Relaxed structures from a DFT study of a proton bound to O at the 180° domain wall on (100) in polar orthorhombic (Pca21) Hf0.5Zr0.5O2

They can include metastable forms and reference structures, such as a clean host or a free molecule. Learned potentials proposed many of the starting structures, and made any amorphous part.

The defect with the wall at one place (HHf32O128Zr32, charge +1), relaxed in r2SCAN+rVV10:
193
Lattice="5.0629 5.039 0 -5.0629 5.039 0 -0.0854 -0.0874 41.9046" pbc="T T T"
Hf -4.963 4.954 0.174
Hf 0.1 4.953 0.174
O -2.842 5.799 0.583
O 2.222 5.799 0.583
O -1.237 3.447 1.253
O -1.237 8.486 1.253
O 1.278 3.609 1.364
O 1.279 8.648 1.364
O -0.488 0.818 1.922
O -0.488 5.857 1.921
Zr -2.43 4.921 2.453
Zr 2.633 4.921 2.453
Hf 0.058 2.584 2.784
Hf 0.058 7.623 2.784
O -3.115 6.669 3.226
O 1.947 6.669 3.226
O -1.182 3.956 3.855
O 3.881 3.956 3.855
O -3.733 3.944 3.993
O 1.33 3.944 3.993
O -0.607 1.58 4.514
O -0.607 6.619 4.514
Zr -2.467 2.57 5.061
Zr -2.467 7.608 5.061
Hf 0.064 4.91 5.399
Hf 0.064 9.949 5.399
O -3.157 5.884 5.879
O 1.906 5.884 5.879
O -1.196 3.539 6.458
O -1.196 8.578 6.458
O 1.319 3.541 6.62
O 1.319 8.58 6.62
O -0.623 0.869 7.139
O -0.623 5.908 7.139
Zr -2.474 4.915 7.681
Zr 2.588 4.915 7.681
Hf 0.052 2.573 8.016
Hf 0.052 7.612 8.016
O -3.171 6.636 8.51
O 1.891 6.636 8.51
O -1.207 3.937 9.079
O 3.855 3.937 9.079
O -3.755 3.942 9.241
O 1.308 3.942 9.241
O -0.63 1.57 9.769
O -0.63 6.609 9.769
Zr -2.488 2.559 10.299
Zr -2.488 7.598 10.299
Hf 0.044 4.902 10.636
Hf 0.044 9.941 10.636
O -3.174 5.872 11.134
O 1.889 5.872 11.134
O -1.217 3.537 11.703
O -1.217 8.576 11.703
O 1.297 3.524 11.853
O 1.297 8.563 11.853
O -0.625 0.85 12.413
O -0.626 5.889 12.413
Zr -2.497 4.904 12.916
Zr 2.567 4.904 12.916
Hf 0.039 2.57 13.253
Hf 0.039 7.609 13.253
O -3.154 6.657 13.735
O 1.909 6.657 13.735
O -1.238 3.909 14.333
O 3.825 3.909 14.333
O -3.785 3.961 14.444
O 1.277 3.961 14.444
O -0.543 1.609 15.089
O -0.543 6.648 15.09
Zr -2.517 2.545 15.524
Zr 2.545 2.545 15.524
Hf 0.051 4.876 15.853
Hf 0.052 9.916 15.853
O -2.895 5.727 16.25
O 2.168 5.728 16.249
O 1.18 3.318 17.011
O -1.337 3.647 17.006
O 1.181 8.357 17.012
O -1.337 8.686 17.006
O 0.162 0.711 17.738
O 0.163 5.75 17.737
Zr -2.737 4.887 18.133
Zr 2.325 4.887 18.132
Hf -0.176 2.553 18.459
Hf -0.176 7.591 18.458
O -2.147 6.683 18.889
O 2.916 6.683 18.891
O -3.971 3.959 19.571
O 1.091 3.96 19.568
O -1.427 3.917 19.689
O 3.635 3.915 19.69
O 0.454 1.598 20.252
O 0.454 6.64 20.253
Zr 2.345 2.558 20.73
Zr 2.346 7.596 20.732
Hf -0.174 4.895 21.069
Hf 4.888 4.888 21.067
O -2.039 5.861 21.568
O 3.027 5.86 21.57
O 1.084 3.528 22.158
O 1.083 8.562 22.171
O -1.435 3.524 22.309
O -1.429 8.56 22.322
O 0.497 0.841 22.85
O 0.49 5.887 22.865
Zr -2.707 4.908 23.341
Zr 2.361 4.906 23.35
Hf -0.17 2.553 23.673
Hf -0.17 7.603 23.702
O -2.009 6.623 24.216
O 3.042 6.627 24.215
O -3.971 3.927 24.796
O 1.084 3.919 24.759
O -1.432 3.929 24.915
O 3.633 3.938 24.947
O 0.496 1.579 25.472
O 0.51 6.603 25.526
Zr 2.363 2.555 25.986
Zr 2.375 7.594 25.988
Hf -0.184 4.854 26.245
Hf 4.918 4.893 26.308
O -2.02 5.868 26.82
O 3.041 5.876 26.849
O 1.116 3.588 27.394
O 1.111 8.547 27.443
O -1.398 3.552 27.553
O -1.39 8.573 27.558
O 0.503 0.852 28.086
O 0.427 5.878 28.165
Zr -2.677 4.946 28.621
Zr 2.485 4.895 28.629
H 0.13 5.321 28.908
Hf -0.146 2.568 28.959
Hf -0.143 7.758 29.03
O 3.065 6.661 29.449
O -1.982 6.675 29.452
O 1.111 4.007 29.987
O -3.937 4.013 30.067
O -1.386 3.98 30.168
O 3.676 3.984 30.186
O 0.531 1.623 30.709
O 0.526 6.642 30.682
Zr -2.659 2.599 31.274
Zr 2.385 2.578 31.278
Hf -0.139 4.939 31.632
Hf 4.938 4.959 31.646
O -1.983 5.91 32.082
O 3.088 5.916 32.081
O 1.121 3.568 32.643
O 1.125 8.6 32.659
O -1.392 3.571 32.81
O -1.393 8.61 32.806
O 0.553 0.906 33.336
O 0.544 5.941 33.327
Zr -2.662 4.933 33.917
Zr 2.397 4.938 33.906
Hf -0.139 2.599 34.247
Hf -0.139 7.638 34.241
O -1.978 6.664 34.702
O 3.086 6.665 34.702
O -3.943 3.967 35.279
O 1.12 3.966 35.272
O -1.394 3.966 35.435
O 3.668 3.968 35.432
O 0.538 1.595 35.964
O 0.539 6.632 35.961
Zr -2.67 2.588 36.529
Zr 2.395 2.59 36.526
Hf -0.135 4.933 36.867
Hf 4.927 4.931 36.866
O -1.988 5.894 37.325
O 3.074 5.893 37.326
O 1.123 3.565 37.901
O 1.122 8.602 37.903
O -1.398 3.545 38.035
O -1.397 8.584 38.035
O 0.499 0.863 38.621
O 0.499 5.903 38.621
Zr -2.646 4.923 39.141
Zr 2.417 4.922 39.142
Hf -0.168 2.592 39.474
Hf -0.168 7.631 39.475
O -2.125 6.729 39.912
O 2.938 6.729 39.911
O -3.864 3.869 40.535
O 1.198 3.869 40.534
O -1.32 4.085 40.634
O 3.743 4.085 40.634
O 0.163 1.675 41.272
O 0.164 6.714 41.272
Zr -2.655 2.536 41.754
Zr 2.408 2.536 41.754

The defect with the wall at one place (HHf32O128Zr32, charge +1), relaxed in r2SCAN+rVV10:
193
Lattice="5.0629 5.039 0 -5.0629 5.039 0 -0.0854 -0.0874 41.9046" pbc="T T T"
Hf -4.946 4.927 0.14
Hf 0.117 4.926 0.14
O -2.808 5.774 0.584
O 2.254 5.774 0.584
O -1.222 3.414 1.251
O -1.223 8.452 1.252
O 1.295 3.584 1.359
O 1.295 8.623 1.36
O -0.458 0.784 1.924
O -0.458 5.823 1.924
Zr -2.405 4.893 2.416
Zr 2.657 4.893 2.417
Hf 0.079 7.596 2.75
Hf 0.079 2.558 2.751
O -3.089 6.641 3.232
O 1.973 6.642 3.23
O -1.158 3.927 3.849
O 3.904 3.926 3.852
O -3.709 3.92 3.99
O 1.353 3.922 3.989
O -0.579 1.554 4.52
O -0.579 6.596 4.521
Zr -2.44 2.543 5.024
Zr -2.441 7.581 5.025
Hf 0.089 4.882 5.368
Hf 0.089 9.915 5.365
O -3.132 5.859 5.886
O 1.935 5.86 5.884
O -1.17 3.518 6.448
O -1.17 8.553 6.461
O 1.349 3.512 6.609
O 1.343 8.548 6.621
O -0.593 0.836 7.143
O -0.586 5.881 7.158
Zr -2.449 4.896 7.649
Zr 2.619 4.898 7.64
Hf 0.083 2.542 7.971
Hf 0.083 7.591 8
O -3.134 6.614 8.52
O 1.917 6.61 8.52
O -1.17 3.907 9.055
O 3.885 3.915 9.092
O -3.719 3.928 9.247
O 1.345 3.919 9.215
O -0.587 1.567 9.769
O -0.6 6.591 9.823
Zr -2.45 2.545 10.285
Zr -2.463 7.585 10.287
Hf 0.098 4.845 10.544
Hf 0.058 9.923 10.607
O -3.131 5.868 11.15
O 1.931 5.86 11.121
O -1.203 3.58 11.692
O -1.198 8.54 11.741
O 1.311 3.544 11.853
O 1.303 8.564 11.858
O -0.591 0.846 12.384
O -0.515 5.871 12.463
Zr -2.573 4.888 12.928
Zr 2.59 4.94 12.92
H -0.219 5.312 13.206
Hf 0.058 2.561 13.258
Hf 0.055 7.75 13.329
O -3.154 6.654 13.749
O 1.893 6.668 13.752
O -1.198 4.001 14.285
O 3.85 4.007 14.365
O -3.764 3.977 14.486
O 1.299 3.973 14.468
O -0.62 1.617 15.008
O -0.616 6.637 14.981
Zr -2.472 2.573 15.578
Zr 2.572 2.595 15.574
Hf 0.051 4.934 15.931
Hf -5.026 4.954 15.944
O -3.178 5.913 16.382
O 1.893 5.908 16.383
O -1.209 3.564 16.942
O -1.213 8.596 16.958
O 1.304 3.57 17.112
O 1.306 8.609 17.108
O -0.645 0.904 17.631
O -0.636 5.939 17.623
Zr -2.485 4.936 18.207
Zr 2.574 4.931 18.218
Hf 0.049 2.596 18.545
Hf 0.048 7.634 18.539
O -3.179 6.659 19.004
O 1.884 6.659 19.004
O -1.208 3.965 19.571
O 3.855 3.965 19.577
O -3.756 3.961 19.739
O 1.307 3.959 19.743
O -0.636 1.589 20.253
O -0.638 6.627 20.25
Zr -2.486 2.587 20.83
Zr 2.579 2.584 20.833
Hf -5.015 4.932 21.163
Hf 0.047 4.934 21.163
O -3.175 5.901 21.629
O 1.887 5.902 21.629
O -1.208 3.56 22.197
O -1.208 8.598 22.199
O 1.306 3.56 22.364
O 1.306 8.598 22.363
O -0.632 0.892 22.884
O -0.633 5.931 22.884
Zr 2.578 4.931 23.45
Zr -2.486 4.931 23.45
Hf 0.051 2.589 23.783
Hf 0.051 7.629 23.784
O -3.167 6.661 24.25
O 1.896 6.661 24.25
O -1.209 3.957 24.823
O 3.854 3.957 24.824
O -3.757 3.962 24.978
O 1.306 3.962 24.979
O -0.614 1.597 25.529
O -0.614 6.635 25.529
Zr -2.483 2.585 26.067
Zr 2.579 2.585 26.067
Hf -5.008 4.923 26.402
Hf 0.055 4.923 26.401
O -3.134 5.867 26.853
O 1.928 5.867 26.853
O -1.218 3.573 27.452
O -1.218 8.612 27.452
O 1.296 3.528 27.57
O 1.296 8.567 27.57
O -0.522 0.837 28.208
O -0.522 5.876 28.208
Zr -2.495 4.933 28.675
Zr 2.568 4.933 28.675
Hf 0.082 2.603 29.001
Hf 0.082 7.642 29.001
O -2.875 6.79 29.369
O 2.187 6.79 29.369
O -1.31 3.826 30.124
O 3.753 3.826 30.124
O -3.856 4.156 30.138
O 1.207 4.156 30.138
O 0.185 1.719 30.858
O 0.185 6.758 30.858
Zr -2.702 2.579 31.282
Zr 2.361 2.579 31.282
Hf -0.146 4.916 31.607
Hf 4.917 4.916 31.607
O -2.118 5.818 32.004
O 2.945 5.818 32.004
O 1.123 3.502 32.695
O 1.124 8.54 32.695
O -1.394 3.55 32.807
O -1.394 8.589 32.807
O 0.487 0.825 33.371
O 0.487 5.864 33.371
Zr -2.683 4.901 33.879
Zr 2.38 4.901 33.879
Hf -0.143 2.567 34.215
Hf -0.143 7.606 34.215
O -2.006 6.642 34.679
O 3.057 6.642 34.68
O -3.943 3.933 35.289
O 1.12 3.933 35.289
O -1.397 3.935 35.431
O 3.666 3.935 35.431
O 0.526 1.572 35.976
O 0.526 6.611 35.976
Zr -2.669 2.554 36.491
Zr 2.394 2.554 36.491
Hf -0.13 4.892 36.834
Hf -0.13 9.931 36.834
O -1.986 5.859 37.321
O 3.076 5.859 37.321
O 1.131 3.53 37.906
O 1.131 8.569 37.906
O -1.39 3.507 38.03
O -1.39 8.546 38.031
O 0.508 0.824 38.625
O 0.508 5.863 38.625
Zr -2.636 4.892 39.104
Zr 2.427 4.892 39.104
Hf -0.151 2.561 39.442
Hf -0.151 7.6 39.442
O -2.104 6.693 39.913
O 2.959 6.693 39.913
O -3.852 3.844 40.532
O 1.211 3.844 40.532
O -1.31 4.05 40.632
O 3.753 4.05 40.633
O 0.197 1.65 41.269
O 0.196 6.689 41.27
Zr -2.639 2.512 41.716
Zr 2.424 2.513 41.716

The defect with the wall at one place (HHf32O128Zr32, charge +1), relaxed in r2SCAN+rVV10:
193
Lattice="5.0629 5.039 0 -5.0629 5.039 0 -0.0854 -0.0874 41.9046" pbc="T T T"
Hf -4.964 4.949 0.165
Hf 0.099 4.949 0.164
O -2.839 5.794 0.585
O 2.225 5.793 0.585
O -1.24 3.439 1.254
O -1.24 8.478 1.254
O 1.276 3.604 1.364
O 1.276 8.643 1.364
O -0.486 0.81 1.924
O -0.487 5.849 1.923
Zr -2.43 4.914 2.442
Zr 2.633 4.914 2.442
Hf 0.056 2.579 2.774
Hf 0.056 7.618 2.774
O -3.117 6.662 3.229
O 1.947 6.663 3.228
O -1.183 3.949 3.854
O 3.879 3.949 3.854
O -3.735 3.938 3.993
O 1.328 3.938 3.993
O -0.608 1.574 4.516
O -0.609 6.613 4.516
Zr -2.469 2.561 5.05
Zr -2.469 7.6 5.05
Hf 0.062 4.902 5.389
Hf 0.062 9.941 5.389
O -3.16 5.877 5.882
O 1.904 5.877 5.882
O -1.198 3.533 6.458
O -1.198 8.571 6.458
O 1.317 3.531 6.619
O 1.317 8.57 6.619
O -0.625 0.861 7.141
O -0.624 5.899 7.142
Zr -2.477 4.908 7.67
Zr 2.587 4.908 7.671
Hf 0.05 2.566 8.006
Hf 0.049 7.605 8.006
O -3.174 6.627 8.513
O 1.889 6.627 8.513
O -1.21 3.927 9.079
O 3.853 3.927 9.079
O -3.757 3.936 9.24
O 1.306 3.936 9.24
O -0.632 1.563 9.771
O -0.632 6.602 9.772
Zr -2.49 2.55 10.288
Zr -2.491 7.588 10.288
Hf 0.041 4.892 10.625
Hf 0.041 9.931 10.626
O -3.176 5.863 11.137
O 1.886 5.863 11.136
O -1.22 3.529 11.703
O -1.22 8.568 11.703
O 1.294 3.513 11.852
O 1.294 8.552 11.852
O -0.628 0.841 12.416
O -0.628 5.879 12.416
Zr -2.499 4.896 12.906
Zr 2.563 4.896 12.904
Hf 0.035 2.563 13.244
Hf 0.036 7.6 13.243
O -3.157 6.648 13.737
O 1.907 6.649 13.737
O -1.24 3.9 14.334
O 3.822 3.899 14.334
O -3.789 3.953 14.444
O 1.275 3.956 14.441
O -0.547 1.599 15.096
O -0.544 6.641 15.093
Zr -2.521 2.536 15.515
Zr 2.543 2.538 15.512
Hf 0.05 4.87 15.847
Hf 0.046 9.901 15.842
O -2.9 5.719 16.247
O 2.166 5.717 16.251
O 1.179 3.307 17.002
O -1.339 3.642 17.003
O 1.178 8.347 17.017
O -1.335 8.672 17.012
O 0.163 0.692 17.741
O 0.163 5.744 17.75
Zr -2.746 4.885 18.118
Zr 2.328 4.878 18.124
Hf -0.177 2.535 18.435
Hf -0.178 7.585 18.464
O -2.147 6.677 18.893
O 2.91 6.673 18.895
O 1.087 3.943 19.546
O -3.969 3.951 19.584
O -1.432 3.905 19.664
O 3.635 3.913 19.696
O 0.438 1.611 20.254
O 0.453 6.63 20.303
Zr 2.342 2.559 20.739
Zr 2.355 7.596 20.741
Hf -0.199 4.85 20.997
Hf 4.903 4.891 21.061
O -2.058 5.854 21.544
O 3.006 5.863 21.577
O 1.103 3.583 22.159
O 1.1 8.542 22.204
O -1.412 3.553 22.303
O -1.403 8.574 22.308
O 0.477 0.844 22.844
O 0.4 5.872 22.919
Zr -2.693 4.945 23.37
Zr 2.47 4.895 23.378
Hf -0.158 2.569 23.71
H 0.107 5.314 23.662
Hf -0.156 7.758 23.781
O -2.001 6.678 24.195
O 3.046 6.664 24.192
O 1.102 4.01 24.742
O -3.948 4.015 24.819
O -1.397 3.981 24.917
O 3.664 3.985 24.936
O 0.512 6.646 25.434
O 0.517 1.626 25.461
Zr -2.671 2.601 26.024
Zr 2.372 2.579 26.028
Hf -0.149 4.94 26.383
Hf 4.926 4.96 26.396
O -1.994 5.913 26.831
O 3.077 5.919 26.83
O 1.112 3.569 27.396
O 1.115 8.601 27.41
O -1.402 3.575 27.563
O -1.404 8.615 27.558
O 0.546 0.908 28.083
O 0.537 5.943 28.074
Zr -2.672 4.937 28.669
Zr 2.388 4.941 28.659
Hf -0.145 2.602 28.995
Hf -0.145 7.639 28.99
O -1.982 6.664 29.454
O 3.083 6.664 29.454
O -3.951 3.97 30.028
O 1.111 3.97 30.022
O -1.403 3.963 30.194
O 3.659 3.965 30.19
O 0.541 1.594 30.702
O 0.542 6.631 30.7
Zr -2.675 2.588 31.283
Zr 2.39 2.59 31.281
Hf -0.142 4.938 31.614
Hf 4.92 4.937 31.613
O -1.98 5.907 32.081
O 3.082 5.906 32.081
O 1.113 3.563 32.648
O 1.113 8.602 32.65
O -1.401 3.564 32.817
O -1.401 8.603 32.816
O 0.543 0.897 33.33
O 0.543 5.936 33.33
Zr -2.672 4.934 33.902
Zr 2.392 4.933 33.902
Hf -0.143 2.591 34.234
Hf -0.143 7.631 34.234
O -1.981 6.658 34.706
O 3.082 6.658 34.706
O -3.947 3.958 35.275
O 1.115 3.958 35.274
O -1.4 3.962 35.437
O 3.663 3.962 35.437
O 0.536 1.588 35.965
O 0.536 6.627 35.965
Zr -2.672 2.584 36.517
Zr 2.391 2.583 36.517
Hf -0.139 4.925 36.856
Hf 4.925 4.925 36.856
O -1.989 5.89 37.329
O 3.074 5.889 37.329
O 1.119 3.559 37.902
O 1.12 8.598 37.903
O -1.401 3.539 38.036
O -1.401 8.577 38.036
O 0.499 0.857 38.623
O 0.498 5.895 38.623
Zr -2.649 4.918 39.131
Zr 2.414 4.918 39.13
Hf -0.169 2.587 39.465
Hf -0.169 7.626 39.466
O -2.123 6.722 39.916
O 2.939 6.722 39.914
O -3.867 3.866 40.534
O 1.196 3.865 40.534
O -1.324 4.079 40.636
O 3.739 4.078 40.636
O 0.169 1.671 41.272
O 0.171 6.71 41.272
Zr -2.658 2.532 41.743
Zr 2.405 2.533 41.743

The defect with the wall at one place (HHf32O128Zr32, charge +1), relaxed in r2SCAN+rVV10:
193
Lattice="5.0629 5.039 0 -5.0629 5.039 0 -0.0854 -0.0874 41.9046" pbc="T T T"
Hf -4.965 4.949 0.164
Hf 0.098 4.949 0.164
O -2.839 5.794 0.585
O 2.223 5.794 0.585
O -1.24 3.44 1.253
O -1.24 8.479 1.254
O 1.275 3.605 1.364
O 1.276 8.644 1.364
O -0.487 0.812 1.923
O -0.487 5.851 1.923
Zr -2.43 4.916 2.442
Zr 2.633 4.916 2.442
Hf 0.057 2.58 2.773
Hf 0.057 7.619 2.773
O -3.116 6.664 3.229
O 1.947 6.664 3.229
O -1.182 3.951 3.854
O 3.881 3.951 3.854
O -3.733 3.941 3.993
O 1.33 3.941 3.993
O -0.607 1.576 4.516
O -0.607 6.615 4.516
Zr -2.466 2.565 5.05
Zr -2.466 7.604 5.05
Hf 0.065 4.905 5.389
Hf 0.065 9.945 5.389
O -3.157 5.882 5.883
O 1.906 5.882 5.883
O -1.195 3.537 6.457
O -1.195 8.576 6.457
O 1.321 3.537 6.621
O 1.321 8.576 6.621
O -0.622 0.866 7.139
O -0.622 5.905 7.14
Zr -2.472 4.914 7.67
Zr 2.591 4.914 7.671
Hf 0.054 2.571 8.006
Hf 0.054 7.609 8.006
O -3.172 6.63 8.516
O 1.891 6.63 8.516
O -1.204 3.933 9.077
O 3.859 3.933 9.077
O -3.75 3.939 9.245
O 1.313 3.94 9.245
O -0.632 1.566 9.765
O -0.632 6.606 9.766
Zr -2.483 2.557 10.29
Zr -2.483 7.595 10.289
Hf 0.045 4.9 10.625
Hf 0.045 9.939 10.626
O -3.179 5.877 11.143
O 1.882 5.877 11.143
O -1.213 3.537 11.701
O -1.212 8.576 11.701
O 1.302 3.525 11.864
O 1.303 8.565 11.866
O -0.637 0.86 12.397
O -0.637 5.898 12.398
Zr -2.492 4.909 12.908
Zr 2.57 4.909 12.906
Hf 0.039 2.567 13.246
Hf 0.04 7.605 13.245
O -3.181 6.633 13.763
O 1.883 6.632 13.764
O -1.222 3.925 14.327
O 3.841 3.924 14.328
O -3.769 3.941 14.479
O 1.292 3.946 14.475
O -0.63 1.572 15.044
O -0.628 6.613 15.044
Zr -2.499 2.556 15.526
Zr 2.564 2.558 15.524
Hf 0.035 4.89 15.865
Hf 0.033 9.923 15.862
O -3.159 5.843 16.362
O 1.903 5.844 16.369
O -1.239 3.553 16.956
O -1.236 8.581 16.963
O 1.277 3.495 17.058
O 1.274 8.534 17.076
O -0.545 0.797 17.717
O -0.553 5.85 17.733
Zr -2.529 4.92 18.131
Zr 2.55 4.908 18.13
Hf 0.05 2.57 18.451
Hf 0.063 7.612 18.484
O -2.929 6.765 18.882
O 2.168 6.765 18.884
O -1.341 3.813 19.611
O 3.728 3.794 19.637
O 1.179 4.129 19.612
O -3.88 4.134 19.651
O 0.116 1.722 20.365
O 0.189 6.728 20.406
Zr 2.319 2.576 20.761
Zr 2.338 7.607 20.766
Hf -0.194 4.858 21.007
Hf 4.899 4.904 21.069
O -2.172 5.814 21.49
O 2.88 5.81 21.531
O 1.103 3.545 22.191
O 1.106 8.511 22.231
O -1.41 3.574 22.307
O -1.401 8.59 22.303
O 0.43 0.809 22.868
O 0.355 5.842 22.938
Zr -2.711 4.935 23.371
Zr 2.451 4.887 23.382
Hf -0.17 2.562 23.713
H 0.079 5.286 23.688
Hf -0.168 7.75 23.779
O -2.029 6.681 24.176
O 3.021 6.666 24.174
O -3.958 4.009 24.827
O 1.09 4.006 24.754
O -1.407 3.973 24.918
O 3.654 3.975 24.936
O 0.494 6.641 25.436
O 0.5 1.623 25.465
Zr -2.684 2.595 26.024
Zr 2.362 2.574 26.027
Hf -0.158 4.932 26.387
Hf 4.916 4.951 26.395
O -2.007 5.905 26.826
O 3.063 5.91 26.824
O 1.103 3.559 27.4
O 1.106 8.592 27.412
O -1.412 3.568 27.563
O -1.413 8.608 27.559
O 0.534 0.898 28.084
O 0.526 5.935 28.076
Zr -2.682 4.93 28.669
Zr 2.379 4.935 28.658
Hf -0.153 2.595 28.996
Hf -0.154 7.634 28.991
O -1.991 6.657 29.453
O 3.074 6.657 29.453
O -3.959 3.964 30.029
O 1.104 3.964 30.024
O -1.411 3.957 30.194
O 3.652 3.959 30.191
O 0.533 1.588 30.703
O 0.534 6.626 30.7
Zr -2.682 2.583 31.284
Zr 2.383 2.584 31.281
Hf -0.149 4.932 31.614
Hf 4.914 4.93 31.614
O -1.987 5.901 32.08
O 3.076 5.9 32.081
O 1.107 3.558 32.648
O 1.107 8.596 32.65
O -1.407 3.559 32.817
O -1.407 8.598 32.816
O 0.537 0.892 33.33
O 0.537 5.931 33.33
Zr -2.677 4.93 33.902
Zr 2.386 4.929 33.902
Hf -0.148 2.587 34.234
Hf -0.148 7.626 34.234
O -1.986 6.654 34.705
O 3.077 6.654 34.705
O -3.952 3.954 35.275
O 1.111 3.954 35.274
O -1.404 3.958 35.437
O 3.659 3.958 35.437
O 0.532 1.585 35.965
O 0.533 6.624 35.965
Zr -2.676 2.58 36.518
Zr 2.387 2.58 36.518
Hf -0.142 4.921 36.856
Hf 4.921 4.921 36.856
O -1.992 5.887 37.329
O 3.071 5.887 37.329
O 1.117 3.557 37.903
O 1.117 8.596 37.903
O -1.404 3.536 38.036
O -1.404 8.575 38.036
O 0.496 0.855 38.622
O 0.496 5.894 38.622
Zr -2.65 4.917 39.131
Zr 2.412 4.917 39.131
Hf -0.17 2.586 39.465
Hf -0.17 7.624 39.465
O -2.125 6.721 39.915
O 2.938 6.721 39.915
O -3.868 3.865 40.534
O 1.194 3.865 40.534
O -1.325 4.078 40.635
O 3.738 4.078 40.635
O 0.168 1.671 41.272
O 0.168 6.71 41.272
Zr -2.658 2.533 41.743
Zr 2.405 2.533 41.743

The defect with the wall at one place (HHf32O128Zr32, charge +1), relaxed in r2SCAN+rVV10:
193
Lattice="5.0629 5.039 0 -5.0629 5.039 0 -0.0854 -0.0874 41.9046" pbc="T T T"
Hf -4.965 4.948 0.164
Hf 0.098 4.948 0.164
O -2.838 5.793 0.585
O 2.225 5.793 0.584
O -1.239 3.438 1.253
O -1.239 8.478 1.253
O 1.276 3.604 1.363
O 1.277 8.643 1.363
O -0.485 0.81 1.923
O -0.485 5.849 1.923
Zr -2.428 4.914 2.442
Zr 2.635 4.914 2.442
Hf 0.059 2.578 2.773
Hf 0.059 7.617 2.773
O -3.114 6.662 3.228
O 1.949 6.663 3.228
O -1.179 3.949 3.853
O 3.884 3.949 3.853
O -3.731 3.938 3.992
O 1.332 3.938 3.992
O -0.605 1.574 4.515
O -0.605 6.613 4.515
Zr -2.463 2.562 5.05
Zr -2.463 7.601 5.05
Hf 0.068 4.903 5.388
Hf 0.068 9.942 5.388
O -3.154 5.879 5.882
O 1.909 5.879 5.882
O -1.191 3.534 6.455
O -1.191 8.573 6.455
O 1.325 3.534 6.621
O 1.325 8.573 6.621
O -0.619 0.864 7.138
O -0.619 5.902 7.138
Zr -2.468 4.91 7.67
Zr 2.595 4.91 7.67
Hf 0.058 2.567 8.005
Hf 0.058 7.606 8.005
O -3.169 6.625 8.515
O 1.894 6.626 8.515
O -1.199 3.929 9.075
O 3.864 3.929 9.075
O -3.745 3.934 9.246
O 1.318 3.934 9.246
O -0.63 1.561 9.763
O -0.629 6.6 9.763
Zr -2.478 2.551 10.29
Zr -2.478 7.59 10.29
Hf 0.05 4.896 10.624
Hf 0.05 9.935 10.624
O -3.178 5.874 11.144
O 1.885 5.875 11.144
O -1.207 3.532 11.699
O -1.207 8.571 11.699
O 1.309 3.523 11.869
O 1.309 8.562 11.869
O -0.638 0.857 12.391
O -0.638 5.896 12.391
Zr -2.486 4.903 12.909
Zr 2.577 4.903 12.909
Hf 0.042 2.56 13.245
Hf 0.042 7.598 13.244
O -3.185 6.619 13.769
O 1.878 6.619 13.769
O -1.216 3.918 14.325
O 3.847 3.917 14.324
O -3.762 3.931 14.49
O 1.3 3.933 14.49
O -0.64 1.554 15.024
O -0.639 6.595 15.024
Zr -2.495 2.545 15.527
Zr -2.495 7.584 15.528
Hf 0.036 4.887 15.867
Hf 0.036 9.921 15.864
O -3.183 5.858 16.39
O 1.881 5.861 16.393
O -1.224 3.525 16.95
O -1.223 8.563 16.951
O 1.291 3.507 17.099
O 1.288 8.544 17.107
O -0.63 0.832 17.669
O -0.631 5.876 17.676
Zr -2.506 4.896 18.145
Zr 2.566 4.895 18.143
Hf 0.034 2.552 18.475
Hf 0.036 7.596 18.495
O -3.168 6.637 18.995
O 1.896 6.638 19.007
O -1.231 3.903 19.575
O 3.827 3.894 19.581
O -3.782 3.945 19.7
O 1.286 3.937 19.678
O -0.574 1.614 20.35
O -0.559 6.629 20.383
Zr 2.541 2.533 20.779
Zr -2.526 2.55 20.782
Hf 0.061 4.83 21.034
Hf 0.047 9.923 21.076
O -2.979 5.742 21.502
O 2.111 5.746 21.519
O -1.343 8.706 22.24
O 1.168 3.341 22.263
O -1.341 3.734 22.254
O 1.168 8.358 22.288
O 0.1 0.694 22.995
O 0.186 5.769 23.029
Zr -2.803 4.932 23.401
Zr 2.393 4.907 23.396
Hf -0.187 2.556 23.727
H -0.224 5.246 23.734
Hf -0.179 7.746 23.778
O -2.094 6.703 24.109
O 2.916 6.732 24.129
O 1.1 4.016 24.796
O -3.975 4.018 24.855
O -1.408 3.986 24.904
O 3.646 3.959 24.942
O 0.477 1.636 25.474
O 0.449 6.668 25.462
Zr -2.703 2.604 26.026
Zr 2.351 2.592 26.027
Hf -0.163 4.936 26.394
Hf 4.895 4.951 26.399
O -2.029 5.903 26.809
O 3.034 5.908 26.806
O 1.097 3.555 27.415
O 1.093 8.594 27.42
O -1.422 3.571 27.558
O -1.425 8.616 27.565
O 0.512 0.897 28.088
O 0.511 5.933 28.087
Zr -2.694 4.936 28.664
Zr 2.367 4.938 28.664
Hf -0.162 2.599 28.999
Hf -0.163 7.638 28.995
O -2.005 6.663 29.449
O 3.061 6.663 29.449
O -3.967 3.971 30.032
O 1.096 3.97 30.031
O -1.419 3.962 30.191
O 3.643 3.961 30.194
O 0.522 1.594 30.705
O 0.523 6.632 30.704
Zr -2.689 2.587 31.284
Zr 2.375 2.587 31.284
Hf -0.156 4.935 31.616
Hf 4.907 4.933 31.616
O -1.995 5.903 32.08
O 3.068 5.904 32.08
O 1.101 3.56 32.652
O 1.101 8.598 32.652
O -1.413 3.562 32.817
O -1.413 8.601 32.818
O 0.531 0.893 33.331
O 0.53 5.933 33.331
Zr -2.682 4.932 33.903
Zr 2.381 4.932 33.903
Hf -0.153 2.589 34.235
Hf -0.153 7.628 34.236
O -1.991 6.656 34.706
O 3.072 6.656 34.706
O -3.956 3.956 35.276
O 1.107 3.956 35.276
O -1.408 3.96 35.437
O 3.655 3.96 35.438
O 0.528 1.586 35.965
O 0.528 6.625 35.965
Zr -2.679 2.581 36.519
Zr 2.384 2.581 36.519
Hf -0.145 4.922 36.857
Hf 4.918 4.922 36.857
O -1.995 5.888 37.329
O 3.068 5.888 37.329
O 1.114 3.557 37.904
O 1.114 8.596 37.904
O -1.406 3.536 38.036
O -1.406 8.575 38.036
O 0.494 0.855 38.623
O 0.494 5.894 38.623
Zr -2.652 4.916 39.131
Zr 2.411 4.916 39.131
Hf -0.172 2.585 39.465
Hf -0.172 7.624 39.465
O -2.125 6.72 39.915
O 2.938 6.72 39.915
O -3.869 3.864 40.534
O 1.194 3.864 40.534
O -1.325 4.077 40.635
O 3.738 4.077 40.635
O 0.169 1.67 41.272
O 0.169 6.709 41.272
Zr -2.658 2.531 41.743
Zr 2.405 2.532 41.743
